Relaxed surfaces of K2ZnV2O7 (P-421m)

Miller indices refer to the conventional cell with roughly a = 8.4 Å, c = 5.6 Å. A slab's termination, or an adsorbate's site, needn't be the most stable one. Unless it was free, the lattice is the bulk crystal's, which may come from another functional.

A (001) slab (8 K, 28 O, 8 V and 4 Zn atoms), relaxed in r2SCAN+U:
48
Lattice="8.4295 0 0 0 8.4295 0 0 0 26.631" pbc="T T F"
K 2.938 1.277 8.128
K 5.492 7.153 8.128
O 5.377 1.162 9.169
O 3.052 7.267 9.169
O 0.803 1.487 9.573
O 2.728 3.412 9.573
O 0 4.215 9.638
O 5.702 5.017 9.573
O 7.627 6.943 9.573
V 1.188 3.027 10.225
V 7.242 5.403 10.225
Zn 0 0 10.514
Zn 4.215 4.215 10.514
V 5.416 1.201 10.822
V 3.014 7.229 10.822
O 4.215 0 11.431
O 6.921 0.754 11.483
O 4.969 2.707 11.483
O 3.46 5.723 11.483
O 1.508 7.675 11.483
O 1.205 3.01 11.873
O 7.225 5.42 11.873
K 7.072 2.857 13.258
K 1.357 5.572 13.258
K 2.857 1.357 13.373
K 5.572 7.072 13.373
O 5.42 1.205 14.758
O 3.01 7.225 14.758
O 0.754 1.508 15.148
O 2.707 3.46 15.148
O 5.723 4.969 15.148
O 7.675 6.921 15.148
O 0 4.215 15.2
V 1.201 3.014 15.809
V 7.229 5.416 15.809
Zn 0 0 16.117
Zn 4.215 4.215 16.117
V 5.403 1.188 16.406
V 3.027 7.242 16.406
O 4.215 0 16.993
O 6.943 0.803 17.058
O 5.017 2.728 17.058
O 3.412 5.702 17.058
O 1.487 7.627 17.058
O 1.162 3.052 17.462
O 7.267 5.377 17.462
K 7.153 2.938 18.503
K 1.277 5.492 18.503

A (101) slab (12 K, 42 O, 12 V and 6 Zn atoms), relaxed in r2SCAN+U:
72
Lattice="8.4295 0 0 0 10.1134 0 0 0 30.8261" pbc="T T F"
O 7.041 10.079 7.79
K 7.289 7.501 8.034
O 7.677 2.343 9.025
V 7.139 0.795 9.197
O 1.163 7.854 9.215
O 5.078 7.914 9.558
O 5.594 0.876 10.064
Zn 4.373 9.608 10.099
O 8.317 10.076 10.337
K 5.716 3.516 10.441
V 1.143 8.824 10.512
O 6.919 6.197 10.674
O 2.651 9.658 10.787
V 5.42 6.975 10.95
O 4.19 5.689 11.122
K 1.233 2.245 11.189
O 1.472 4.926 11.607
Zn 0.008 6.154 11.905
O 0.733 7.949 11.934
V 3.024 4.979 12.3
O 5.412 7.954 12.283
O 7.239 2.891 12.495
O 3.532 3.353 12.526
K 7.128 10.084 12.761
K 2.812 8.786 13.474
O 7.65 5.445 13.551
O 3.043 5.851 13.699
O 1.206 0.899 13.796
V 7.24 3.816 13.857
Zn 4.233 2.645 14.195
O 4.994 0.856 14.267
O 5.733 3.796 14.663
O 0.022 3.174 15.02
K 5.574 6.537 14.966
V 1.214 1.828 15.155
O 2.729 2.568 15.427
O 6.944 9.356 15.399
V 5.428 10.096 15.671
O 4.237 8.75 15.806
K 1.36 5.387 15.86
O 1.518 8.128 16.163
O 0.78 0.955 16.559
Zn 0.018 9.279 16.631
O 5.421 0.911 17.03
V 3.025 8.108 16.97
O 7.257 6.073 17.127
O 3.435 6.479 17.275
K 7.027 3.138 17.352
K 2.913 1.84 18.065
O 7.747 8.571 18.3
O 3.024 9.033 18.331
O 1.197 3.97 18.543
V 7.239 6.945 18.526
O 4.947 3.975 18.892
Zn 4.223 5.77 18.921
O 5.686 6.998 19.219
K 5.448 9.679 19.637
O 8.405 6.235 19.704
V 1.205 4.949 19.877
O 6.866 2.266 20.039
O 2.704 5.727 20.152
V 5.358 3.1 20.314
K 1.501 8.408 20.385
O 4.102 1.848 20.489
Zn 0.159 2.316 20.727
O 1.379 0.934 20.762
O 0.864 4.01 21.268
V 2.924 1.015 21.629
O 5.378 4.07 21.611
O 3.463 9.581 21.801
K 3.074 4.423 22.792
O 2.826 1.845 23.036

A (102) slab (16 K, 56 O, 16 V and 8 Zn atoms), relaxed in r2SCAN+U:
96
Lattice="8.4295 0 0 0 17.7609 0 0 0 29.1956" pbc="T T F"
K 7.307 13.867 7.977
O 7.008 16.429 8.329
O 1.22 13.882 9.156
O 5.014 13.772 9.411
K 1.303 8.03 9.895
V 7.118 16.839 9.911
O 7.038 12.066 10.092
O 7.594 0.638 10.168
O 4.35 11.181 10.465
V 5.472 12.558 10.54
Zn 4.393 15.239 10.457
K 7.223 5.422 10.694
O 1.573 10.518 10.659
V 1.168 14.502 10.653
O 8.334 15.761 10.763
O 5.602 16.606 10.791
O 7.296 8.133 10.961
O 2.664 15.244 11.149
O 3.419 8.628 11.285
Zn 0.072 11.575 11.264
V 3.103 10.31 11.397
O 1.17 5.997 11.67
O 0.76 13.306 11.816
K 5.633 1.274 11.895
O 5.409 13.233 12.059
O 5.094 5.821 12.162
K 1.177 17.685 12.239
V 7.264 8.74 12.494
Zn 4.247 7.512 12.616
O 7.684 10.389 12.592
O 6.831 3.794 12.789
O 4.081 3.285 12.953
O 3.098 10.828 12.965
K 7.075 15.14 13.099
V 5.341 4.527 13.245
O 1.375 2.412 13.281
V 1.207 6.454 13.253
O 5.769 8.517 13.293
O 0.064 7.833 13.462
K 2.821 13.674 13.513
O 7.21 0.228 13.702
O 3.448 0.66 13.75
O 2.74 7.018 13.754
V 2.943 2.295 13.928
Zn 8.345 3.474 13.986
O 0.678 5.231 14.327
K 5.635 11.098 14.29
O 1.142 15.77 14.382
O 5.357 5.023 14.813
K 1.42 9.695 14.906
O 4.893 15.562 14.869
Zn 4.13 17.318 15.209
V 7.158 0.736 15.268
O 7.662 2.371 15.445
O 6.954 13.775 15.441
O 2.995 2.803 15.493
K 7.036 7.119 15.683
O 4.279 12.96 15.733
O 5.59 0.619 15.914
O 1.554 12.275 15.902
V 5.422 14.338 15.942
V 1.126 16.265 15.951
K 2.86 5.652 16.097
O 7.313 9.964 16.23
O 8.296 17.507 16.243
O 2.617 16.998 16.407
O 3.47 10.403 16.604
Zn 0.033 13.281 16.579
V 3.049 12.052 16.702
K 5.392 3.107 16.957
O 0.879 14.972 17.034
O 1.195 7.559 17.136
K 1.419 1.757 17.301
O 4.974 7.487 17.38
O 5.384 14.795 17.525
V 7.317 10.482 17.798
Zn 4.286 9.217 17.932
O 7.634 12.164 17.911
O 6.879 5.548 18.047
O 3.081 12.66 18.235
O 1.388 4.186 18.405
O 4.119 5.032 18.433
V 5.383 6.291 18.542
O 5.788 10.274 18.537
K 3.008 15.37 18.502
Zn 0.178 5.553 18.739
V 1.257 8.234 18.655
O 0.135 9.611 18.73
O 3.38 2.393 19.028
O 2.824 8.726 19.104
V 2.904 3.953 19.285
K 5.518 12.762 19.301
O 0.8 7.02 19.785
O 5.435 6.91 20.04
O 2.793 4.364 20.867
K 3.092 6.926 21.219

A (201) slab (16 K, 56 O, 16 V and 8 Zn atoms), relaxed in r2SCAN+U:
96
Lattice="8.4295 0 0 0 13.9983 0 0 0 31.1381" pbc="T T F"
O 5.367 1.034 8.203
O 6.827 6.1 8.749
O 7.611 8.735 9.063
K 6.586 3.464 9.278
O 6.875 13.098 9.547
V 5.478 0.168 9.572
V 7.061 7.354 9.772
K 5.699 10.486 9.831
O 4.053 13.016 9.862
O 1.495 12.069 10.611
O 5.588 7.787 10.667
Zn 8.226 12.777 10.717
O 5.504 1.276 10.814
O 1.227 4.412 10.824
K 1.292 9.369 11.042
K 2.909 2.326 11.088
O 4.896 4.605 11.055
Zn 4.377 6.464 11.077
O 8.31 6.924 11.052
V 3.053 12.494 11.218
V 1.13 5.818 11.647
O 2.613 6.732 11.617
O 3.706 11.05 11.91
O 7.332 10.72 12.014
O 2.959 13.717 12.317
O 7.836 13.335 12.563
O 6.952 3.553 12.667
V 5.43 4.283 12.661
V 7.295 11.86 13.221
O 4.256 3.109 13.349
O 0.746 5.541 13.298
K 5.592 0.76 13.383
K 7.163 7.807 13.354
O 5.382 5.703 13.518
Zn 4.264 10.86 13.755
O 1.541 2.611 13.886
Zn 0.031 3.83 13.852
O 5.76 12.108 13.912
O 1.23 9.001 14.007
K 2.817 6.823 14.42
O 5.139 9.269 14.484
O 8.423 11.477 14.56
K 1.398 13.914 14.551
V 3.04 2.895 14.656
V 1.263 10.291 15.031
O 2.754 11.124 14.965
O 7.243 0.923 15.524
O 3.475 1.474 15.502
O 7.689 3.68 15.636
O 3.028 4.231 15.614
V 5.478 8.862 16.107
O 6.969 8.028 16.173
V 7.255 2.26 16.482
K 5.612 5.238 16.587
O 4.208 7.676 16.578
O 0.924 9.883 16.655
K 7.032 12.33 16.718
O 5.444 10.152 17.131
O 1.545 7.045 17.226
Zn 4.246 1.324 17.286
O 5.756 2.544 17.252
Zn 0.05 8.292 17.383
O 1.167 13.45 17.62
O 0.041 2.045 17.789
K 1.377 4.394 17.755
K 2.948 11.346 17.784
O 4.961 13.612 17.84
V 3.08 7.293 17.917
V 1.215 0.872 18.477
O 2.738 1.601 18.471
O 3.622 5.818 18.575
O 7.174 5.436 18.821
O 3.117 8.433 19.124
O 7.921 8.102 19.228
O 6.828 12.42 19.521
V 5.345 13.335 19.491
V 7.268 6.659 19.92
O 0.682 0.549 20.083
K 7.124 2.828 20.05
K 5.507 9.784 20.096
O 4.095 12.229 20.086
Zn 0.162 12.689 20.061
O 5.442 0.742 20.314
O 1.289 3.879 20.324
Zn 4.011 6.376 20.421
O 5.709 7.084 20.527
O 1.373 11.365 20.471
O 8.268 6.137 21.276
K 1.484 8.667 21.307
V 2.846 11.799 21.367
V 1.263 4.986 21.566
O 2.661 6.055 21.591
K 2.372 1.69 21.86
O 3.396 10.418 22.075
O 2.612 13.053 22.389
O 1.152 4.12 22.936
